Relaxed structures: F-43m CdSe(110) on Cmme Pb2OClF(001)

4 cells of CdSe(110) on 3 of Pb2OClF(001), with [1-11] along [310]; the film is strained by +2.0% and −0.6% in the plane and −0.9% along its normal. The learned potential PET-MAD placed the film on the substrate, for up to three pairs of terminations. DFT then relaxed up to 6 Å on each side of the interface, with the rest of the substrate held and the rest of the film rigid, and the same atoms of each slab alone.

The interface (44 Cd, 24 Cl, 24 F, 24 O, 48 Pb and 44 Se atoms), relaxed in r2SCAN+rVV10:
208
Lattice="8.5898 6.2337 0 -8.5898 6.2337 0 0 0 60.48" pbc="T T F"
F -7.127 6.215 7.257
F -1.4 6.215 7.257
F 4.326 6.215 7.257
Pb -2.735 4.951 8.653
Pb 2.991 4.951 8.653
Pb -5.848 7.517 8.652
Pb -0.121 7.517 8.652
Pb 5.606 7.517 8.652
Pb 0.128 11.185 8.653
Cl 0.001 3.12 8.781
Cl -2.862 9.353 8.781
Cl 2.864 9.353 8.781
O -4.295 6.234 9.845
O 1.431 6.234 9.845
O 7.158 6.234 9.845
O -7.158 6.236 10.005
O -1.431 6.236 10.005
O 4.295 6.236 10.005
Pb -0.049 1.301 11.22
Cl -2.857 3.129 11.194
Cl 2.869 3.129 11.194
Pb -5.678 4.931 11.22
Pb 0.049 4.931 11.22
Pb 5.776 4.931 11.22
Pb -2.913 7.535 11.22
Pb 2.814 7.535 11.22
Cl 0.006 9.363 11.194
F -7.158 6.234 12.84
F -4.295 6.234 12.84
F -1.432 6.234 12.84
F 1.432 6.234 12.84
F 4.295 6.234 12.84
F 7.158 6.234 12.84
Cl 0 3.117 14.428
Pb -2.863 4.931 14.436
Pb 2.863 4.931 14.436
Pb -5.726 7.537 14.436
Pb 0 7.536 14.436
Pb 5.726 7.537 14.436
Cl -2.863 9.351 14.428
Cl 2.863 9.351 14.428
Pb 0 11.165 14.436
O -7.158 6.234 15.708
O -4.295 6.234 15.708
O -1.432 6.234 15.708
O 1.432 6.234 15.708
O 4.295 6.234 15.708
O 7.158 6.234 15.708
Pb 0 1.303 16.98
Cl -2.863 3.117 16.987
Cl 2.863 3.117 16.987
Pb -5.726 4.931 16.98
Pb 0 4.931 16.98
Pb 5.726 4.931 16.98
Pb -2.863 7.537 16.98
Pb 2.863 7.537 16.98
Cl 0 9.35 16.987
F -7.158 6.234 18.575
F -4.295 6.234 18.575
F -1.432 6.234 18.575
F 1.432 6.234 18.575
F 4.295 6.234 18.575
F 7.158 6.234 18.575
Cl 0 3.117 20.163
Pb -2.863 4.931 20.17
Pb 2.863 4.931 20.17
Pb -5.726 7.537 20.17
Pb 0 7.536 20.17
Pb 5.726 7.537 20.17
Cl -2.863 9.351 20.163
Cl 2.863 9.351 20.163
Pb 0 11.165 20.17
O -7.158 6.234 21.442
O -4.295 6.234 21.442
O -1.432 6.234 21.442
O 1.432 6.234 21.442
O 4.295 6.234 21.442
O 7.158 6.234 21.442
Pb 0 1.303 22.714
Cl -2.863 3.117 22.722
Cl 2.863 3.117 22.722
Pb -5.726 4.931 22.714
Pb 0 4.931 22.714
Pb 5.726 4.931 22.714
Pb -2.863 7.537 22.714
Pb 2.863 7.537 22.714
Cl 0 9.35 22.722
F -7.158 6.234 24.31
F -4.295 6.234 24.31
F -1.432 6.234 24.31
F 1.432 6.234 24.31
F 4.295 6.234 24.31
F 7.158 6.234 24.31
Pb -2.848 4.933 25.928
Pb 2.866 4.902 25.878
Pb -5.722 7.523 25.868
Pb 5.669 7.515 25.919
Cl -2.833 9.377 25.914
Cl 2.837 9.431 25.948
Pb 0.01 7.493 25.966
Pb 0.003 11.185 25.998
Cl -0.025 2.972 26.056
O -4.273 6.257 27.145
O 1.416 6.127 27.196
O 4.258 6.196 27.161
O -1.419 6.207 27.314
O -7.143 6.3 27.28
O 7.127 6.294 27.314
Cl 2.952 3.147 28.245
Cl -3.036 3.166 28.297
Cl 0.043 9.421 28.323
Pb 0.001 1.374 28.379
Pb -2.893 7.619 28.408
Pb -5.566 4.99 28.539
Pb 5.587 4.995 28.534
Pb 2.782 7.526 28.522
Pb 0.046 4.955 28.56
F 0.848 6.581 29.932
F -4.195 6.343 29.977
F 4.422 6.431 29.981
Se -1.769 2.752 31.516
Se -1.948 8.967 31.464
Se 2.506 9.162 31.506
Se 2.344 2.742 31.552
Cd 0.336 7.742 31.851
Cd 4.613 7.661 31.939
Cd -4.112 7.554 31.981
Cd 0.284 1.483 32.414
Cd -1.827 4.247 33.681
Cd 2.407 4.261 33.689
Se 0.286 5.861 33.716
Cd -1.952 10.37 33.685
Se 4.57 5.793 33.777
Cd 2.476 10.433 33.795
Se -3.992 5.764 33.861
Se 0.246 11.883 33.923
Se -1.862 2.696 35.878
Se 2.408 2.697 35.881
Cd 0.263 7.325 35.921
Cd 4.601 7.339 35.935
Se -1.876 8.899 35.906
Se 2.43 8.865 35.931
Cd 0.27 1.129 35.983
Cd -4.035 7.375 35.967
Cd -1.874 4.207 38.058
Cd 2.421 4.207 38.058
Se -4.021 5.766 38.058
Se 0.274 5.766 38.058
Se 4.569 5.766 38.058
Cd -1.874 10.441 38.058
Cd 2.421 10.441 38.058
Se 0.274 11.999 38.058
Cd 0.274 1.09 40.2
Se -1.874 2.649 40.2
Se 2.421 2.649 40.2
Cd -4.021 7.324 40.2
Cd 0.274 7.324 40.2
Cd 4.569 7.324 40.2
Se -1.874 8.883 40.2
Se 2.421 8.882 40.2
Cd -1.874 4.207 42.342
Cd 2.421 4.207 42.342
Se -4.021 5.766 42.342
Se 0.274 5.766 42.342
Se 4.569 5.766 42.342
Cd -1.874 10.441 42.342
Cd 2.421 10.441 42.342
Se 0.274 11.999 42.342
Cd 0.274 1.09 44.484
Se -1.874 2.649 44.484
Se 2.421 2.649 44.484
Cd -4.021 7.324 44.484
Cd 0.274 7.324 44.484
Cd 4.569 7.324 44.484
Se -1.874 8.883 44.484
Se 2.421 8.882 44.484
Cd -1.874 4.207 46.626
Cd 2.421 4.207 46.626
Se -4.021 5.766 46.626
Se 0.274 5.766 46.626
Se 4.569 5.766 46.626
Cd -1.874 10.441 46.626
Cd 2.421 10.441 46.626
Se 0.274 11.999 46.626
Cd 0.278 1.134 48.71
Cd -4.017 7.367 48.71
Cd 0.278 7.367 48.71
Cd 4.573 7.367 48.71
Se -1.87 2.693 48.801
Se 2.425 2.693 48.801
Se -1.87 8.926 48.801
Se 2.425 8.926 48.801
Se -4.017 5.781 50.852
Se 0.278 5.781 50.852
Se 4.572 5.781 50.852
Se 0.278 12.015 50.852
Cd -1.868 4.228 51.021
Cd 2.427 4.229 51.021
Cd -1.868 10.462 51.021
Cd 2.427 10.462 51.021
Cd 0.279 1.571 52.478
Cd -4.016 7.805 52.478
Cd 0.279 7.805 52.478
Cd 4.574 7.805 52.478
Se -1.867 2.804 53.215
Se 2.428 2.804 53.215
Se -1.867 9.038 53.215
Se 2.428 9.038 53.215

The strained slab of F-43m CdSe(110) alone (44 Cd and 44 Se atoms), relaxed in r2SCAN+rVV10:
88
Lattice="8.5898 6.2337 0 -8.5898 6.2337 0 0 0 35.84" pbc="T T F"
Se -1.873 2.805 7.05
Se -1.873 9.038 7.05
Se 2.422 9.036 7.05
Se 2.423 2.805 7.051
Cd 0.273 1.577 7.787
Cd -4.021 7.81 7.787
Cd 0.274 7.811 7.787
Cd 4.568 7.81 7.787
Cd -1.874 4.238 9.24
Cd 2.419 4.238 9.24
Cd -1.874 10.472 9.24
Cd 2.42 10.471 9.239
Se -4.023 5.789 9.413
Se 0.271 5.79 9.413
Se 4.566 5.789 9.413
Se 0.271 12.023 9.412
Se -1.877 2.699 11.456
Se 2.417 2.7 11.456
Se -1.877 8.933 11.456
Se 2.417 8.933 11.454
Cd 0.271 1.143 11.552
Cd -4.024 7.377 11.552
Cd 0.271 7.377 11.552
Cd 4.566 7.377 11.552
Cd -1.881 4.212 13.634
Cd 2.414 4.212 13.634
Se -4.028 5.771 13.634
Se 0.267 5.771 13.634
Se 4.562 5.771 13.634
Cd -1.881 10.446 13.634
Cd 2.414 10.446 13.634
Se 0.267 12.004 13.634
Cd 0.267 1.095 15.776
Se -1.881 2.654 15.776
Se 2.414 2.654 15.776
Cd -4.028 7.329 15.776
Cd 0.267 7.329 15.776
Cd 4.562 7.329 15.776
Se -1.881 8.887 15.776
Se 2.414 8.887 15.776
Cd -1.881 4.212 17.918
Cd 2.414 4.212 17.918
Se -4.028 5.771 17.918
Se 0.267 5.771 17.918
Se 4.562 5.771 17.918
Cd -1.881 10.446 17.918
Cd 2.414 10.446 17.918
Se 0.267 12.004 17.918
Cd 0.267 1.095 20.06
Se -1.881 2.654 20.06
Se 2.414 2.654 20.06
Cd -4.028 7.329 20.06
Cd 0.267 7.329 20.06
Cd 4.562 7.329 20.06
Se -1.881 8.887 20.06
Se 2.414 8.887 20.06
Cd -1.881 4.212 22.202
Cd 2.414 4.212 22.202
Se -4.028 5.771 22.202
Se 0.267 5.771 22.202
Se 4.562 5.771 22.202
Cd -1.881 10.446 22.202
Cd 2.414 10.446 22.202
Se 0.267 12.004 22.202
Cd 0.271 1.139 24.286
Cd -4.024 7.372 24.286
Cd 0.271 7.372 24.286
Cd 4.566 7.372 24.286
Se -1.877 2.698 24.377
Se 2.418 2.698 24.377
Se -1.877 8.931 24.377
Se 2.418 8.931 24.377
Se -4.025 5.786 26.427
Se 0.27 5.786 26.427
Se 4.565 5.786 26.427
Se 0.27 12.02 26.427
Cd -1.875 4.234 26.596
Cd 2.419 4.234 26.596
Cd -1.875 10.467 26.596
Cd 2.419 10.467 26.596
Cd 0.272 1.576 28.053
Cd -4.023 7.81 28.053
Cd 0.272 7.81 28.053
Cd 4.567 7.81 28.053
Se -1.875 2.809 28.791
Se 2.42 2.809 28.791
Se -1.875 9.043 28.791
Se 2.42 9.043 28.791
